Relaxed surfaces of LaRuSi3 (I4mm)

Miller indices refer to the conventional cell with roughly a = 4.2 Å, c = 9.9 Å. A slab's termination, or an adsorbate's site, needn't be the most stable one. Unless it was free, the lattice is the bulk crystal's, which may come from another functional.

A (112) slab (6 La, 6 Ru and 18 Si atoms), relaxed in PBEsol with the first 10 atoms held:
30
Lattice="5.787 0 0 0 5.9773 0 0 0 29.6491" pbc="T T F"
Ru 5.621 0 12.938
Si 3.951 1.494 13.676
La 1.157 2.989 13.737
Si 3.951 4.483 13.676
Si 1.845 0 14.151
Ru 4.077 2.989 15.498
Si 2.407 1.494 16.235
Si 2.407 4.483 16.235
La 5.401 0 16.296
Si 0.302 2.989 16.711
Ru 2.86 0 7.877
La 4.098 2.989 8.695
Si 1.19 1.314 8.76
Si 1.19 4.664 8.76
Si 4.896 0 8.926
Ru 1.374 2.989 10.367
Si 5.475 1.482 11.099
Si 5.475 4.495 11.099
La 2.733 0 11.195
Si 3.376 2.989 11.613
Ru 2.499 0 18.063
Si 0.881 1.542 18.812
La 3.87 2.989 18.762
Si 0.881 4.435 18.812
Si 4.488 0 19.302
Ru 1.005 2.989 20.696
Si 5.065 1.452 21.28
Si 5.065 4.525 21.28
La 2.269 0 21.363
Si 3.114 2.989 21.711

A (100) slab (6 La, 6 Ru and 18 Si atoms), relaxed in PBEsol:
30
Lattice="4.2266 0 0 0 9.9111 0 0 0 26.2064" pbc="T T F"
Ru 0 3.454 7.847
Si 2.113 7.293 7.844
Si 2.113 2.384 7.882
Si 0 5.868 7.876
La 0 9.821 7.933
Si 2.113 0.836 9.93
Si 0 2.404 9.898
La 2.113 4.938 9.934
Si 0 7.299 10.007
Ru 2.113 8.386 9.97
Si 2.113 2.349 12.035
Si 0 5.72 12.05
Si 2.113 7.279 12.046
La 0 0.002 12.061
Ru 0 3.379 12.051
La 2.113 4.958 14.145
Si 2.113 0.765 14.157
Si 0 2.323 14.16
Si 0 7.305 14.171
Ru 2.113 8.335 14.155
Si 2.113 2.343 16.2
Ru 0 3.43 16.236
Si 0 5.791 16.276
Si 2.113 7.36 16.309
La 0 9.893 16.272
Si 2.113 0.913 18.331
La 2.113 4.865 18.273
Si 0 7.339 18.325
Si 0 2.338 18.363
Ru 2.113 8.41 18.359

A (103) slab (6 La, 6 Ru and 18 Si atoms), relaxed in PBEsol with the first 10 atoms held:
30
Lattice="4.2266 0 0 -2.1133 8.0468 0 0 0 29.9559" pbc="T T F"
Si 0 2.841 13.026
Si 0 0.217 13.1
La 0 6.104 13.768
Ru 2.113 3.487 13.852
Si 2.113 1.176 14.327
Si 2.113 7.558 15.629
Si 2.113 4.934 15.703
La 0 2.774 16.371
Ru 2.113 0.157 16.455
Si 0 5.893 16.93
Si 2.113 1.359 7.997
Si 0 6.966 8
La 2.113 4.698 8.583
Ru 0 2.097 8.664
Si 2.113 7.837 9.147
Si 0 6.168 10.439
Si 0 3.522 10.487
La 2.113 1.366 11.173
Ru 2.113 6.782 11.286
Si 2.113 4.462 11.707
Si 2.113 4.258 18.187
Si 2.113 1.606 18.328
La 2.113 7.504 18.906
Ru 0 4.869 19.089
Si 0 2.532 19.521
Si 2.113 0.898 20.821
Si 0 6.392 20.899
La 2.113 4.152 21.39
Ru 0 1.521 21.613
Si 2.113 7.249 22.057

A (110) slab (10 La, 10 Ru and 30 Si atoms), relaxed in PBEsol:
50
Lattice="5.9773 0 0 0 9.9111 0 0 0 30.5831" pbc="T T F"
Si 1.192 7.533 8.29
Si 4.785 7.533 8.29
Si 0 9.524 8.698
Ru 2.989 6.404 9.222
La 2.989 0.04 9.352
Ru 0 1.78 9.387
Si 2.989 4.071 9.443
La 0 4.846 9.367
Si 1.562 2.598 10.851
Si 4.416 2.598 10.851
Si 1.614 7.451 10.884
Si 4.363 7.451 10.884
La 0 0.009 12.15
Ru 2.989 1.5 12.349
Si 0 4.171 12.325
Ru 0 6.5 12.282
Si 2.989 9.062 12.267
La 2.989 4.937 12.396
Si 1.499 2.591 13.814
Si 4.479 2.591 13.814
Si 1.489 7.529 13.802
Si 4.488 7.529 13.802
Si 0 9.094 15.223
Ru 0 1.531 15.278
La 0 4.927 15.321
Ru 2.989 6.486 15.305
La 2.989 9.882 15.262
Si 2.989 4.139 15.36
Si 1.5 2.574 16.781
Si 4.478 2.574 16.781
Si 1.49 7.546 16.769
Si 4.487 7.546 16.769
Ru 0 6.455 18.235
La 0 9.893 18.187
Ru 2.989 1.544 18.301
Si 0 4.107 18.316
Si 2.989 9.127 18.258
La 2.989 4.965 18.433
Si 1.374 2.496 19.699
Si 4.603 2.496 19.699
Si 1.427 7.554 19.732
Si 4.55 7.554 19.732
Si 0 9.027 21.141
La 0 4.996 21.231
Ru 2.989 6.736 21.196
La 2.989 9.802 21.216
Ru 0 1.449 21.361
Si 2.989 4.569 21.885
Si 1.797 2.577 22.293
Si 4.181 2.577 22.293

A (105) slab (6 La, 6 Ru and 18 Si atoms), relaxed in PBEsol with the first 12 atoms held:
30
Lattice="4.2266 0 0 -2.1133 11.6707 0 0 0 26.065" pbc="T T F"
La 2.113 0.191 11.066
Si 0 5.02 11.409
Si 2.113 3.107 12.307
Ru 2.113 5.466 12.359
Si 2.113 10.29 12.691
La 0 8.035 12.861
Si 0 1.194 13.204
Si 0 10.951 14.101
Ru 2.113 1.639 14.154
Si 2.113 6.463 14.486
La 0 4.209 14.656
Si 2.113 9.038 14.999
Si 2.113 1.31 7.887
Ru 0 1.403 8.671
Si 2.113 10.894 8.937
Si 0 6.377 9.122
La 2.113 4.099 9.313
Si 0 8.642 9.751
Si 2.113 6.914 10.474
Ru 2.113 9.335 10.517
Si 0 2.446 10.8
Si 0 7.126 15.81
Ru 0 9.476 15.951
Si 2.113 2.715 16.298
La 0 0.451 16.554
Si 2.113 5.182 16.779
Si 0 3.365 17.684
Ru 0 5.742 17.657
Si 0 10.272 18.105
La 2.113 8.081 18.184

A (101) slab (8 La, 8 Ru and 24 Si atoms), relaxed in PBEsol with the first 18 atoms held:
40
Lattice="5.787 0 0 -2.7001 7.8693 0 0 0 31.1912" pbc="T T F"
Si 1.25 1.78 12.634
Si 2.794 5.714 12.634
Ru 2.921 3.394 13.046
Ru -1.323 7.329 13.046
Si -0.855 2.605 13.967
Si 0.688 6.54 13.967
Si 5.494 0.115 14.578
Si 1.25 4.05 14.578
La 2.7 1.211 15.596
La -1.543 5.145 15.596
Si -0.293 2.385 16.522
Si 1.25 6.32 16.522
Ru 5.621 0.065 16.933
Ru 1.377 4 16.933
Si 3.388 3.211 17.855
Si -0.855 7.146 17.855
Si 3.951 0.72 18.466
Si -0.293 4.655 18.466
La 5.652 0.041 8.081
Si 2.751 1.201 8.878
Si -1.56 5.15 8.901
Ru 4.425 2.82 9.17
Ru 0.166 6.749 9.158
Si 0.701 2.116 10.026
Si 2.141 5.843 10.027
Si 2.775 3.446 10.695
Si -1.45 7.388 10.704
La 4.25 0.611 11.697
La -0.008 4.536 11.714
La 1.134 1.842 19.422
La 2.68 5.741 19.424
Si -0.28 6.935 20.287
Si 3.938 2.993 20.424
Ru 4.092 0.664 20.836
Ru -0.197 4.633 20.864
Si 1.821 3.749 21.737
Si -2.313 7.771 21.702
Si 2.331 1.357 22.248
Si 3.808 5.294 22.319
La 1.012 6.404 23.026

A (213) slab (7 La, 7 Ru and 21 Si atoms), relaxed in PBEsol with the first 13 atoms held:
35
Lattice="5.787 0 0 1.5434 9.324 0 0 0 26.703" pbc="T T F"
Ru 2.921 5.264 11.154
Si 1.25 3.625 11.453
Si 4.932 4.931 12.321
Si 1.25 6.499 12.274
La 4.244 7.919 12.742
Ru 1.377 1.688 12.795
Si 5.494 0.048 13.094
Si 5.494 2.922 13.914
Si 3.388 1.355 13.961
La 2.7 4.343 14.383
Ru 1.377 7.436 14.435
Si 5.494 5.796 14.735
Si 5.494 8.67 15.555
La 5.596 0.161 8.038
Ru 4.417 3.016 7.958
Si 2.72 1.478 8.363
Si 0.701 2.817 8.948
Si 2.755 4.122 9.121
La 5.678 5.688 9.509
Ru 4.453 8.809 9.522
Si 2.732 7.27 9.887
Si 1.249 0.726 10.647
Si 6.434 8.467 10.707
La 4.271 2.145 11.114
Si 3.359 7.079 15.625
La 1.154 0.776 15.861
Ru 5.623 3.881 16.129
Si 3.988 2.172 16.375
Si 3.925 5.153 17.176
Si 1.858 3.455 17.293
Ru 4.15 0.207 17.718
La 1.155 6.516 17.65
Si 3.965 7.903 17.903
Si 2.417 1.468 18.648
Si 0.484 0.017 18.691

A (215) slab (8 La, 8 Ru and 24 Si atoms), relaxed in PBEsol with the first 17 atoms held:
40
Lattice="8.3197 0 0 -2.9517 7.7784 0 0 0 25.8995" pbc="T T F"
Si 0.479 5.411 10.849
La 4.026 0.667 10.978
Si 3.017 5.956 11.24
Si 7.042 0.882 11.924
Ru 0.958 1.635 11.964
Si 5.578 3.041 12.217
La -2.147 6.075 12.346
Si -0.204 3.586 12.608
Si 0.87 6.289 13.292
Ru 3.105 7.043 13.332
Si 2.357 0.67 13.585
La 2.952 3.704 13.714
Si 4.895 1.215 13.976
Si 5.969 3.919 14.66
Ru -0.116 4.673 14.7
Si 4.504 6.078 14.953
La -0.269 1.334 15.082
Ru 5.197 0.963 7.897
Si 2.985 0.3 8.062
Si 1.596 2.338 8.156
La 2.039 5.473 8.332
Si 3.934 2.75 8.641
Si 5.129 5.777 9.285
Ru -0.926 6.355 9.27
Si 6.677 0.016 9.399
La -1.143 3.029 9.587
Si 0.826 0.522 9.874
Si 1.972 3.215 10.532
Ru 4.204 4.029 10.581
Si -1.262 6.661 15.305
Si 2.742 1.551 16.06
Ru 4.988 2.322 16.135
Si 1.279 3.669 16.362
La 1.872 6.779 16.4
Si 3.82 4.336 16.66
Si 4.898 6.892 17.33
Ru -1.228 7.672 17.376
Si 6.519 1.303 17.621
La -1.408 4.344 17.671
Si 0.582 1.88 18.019
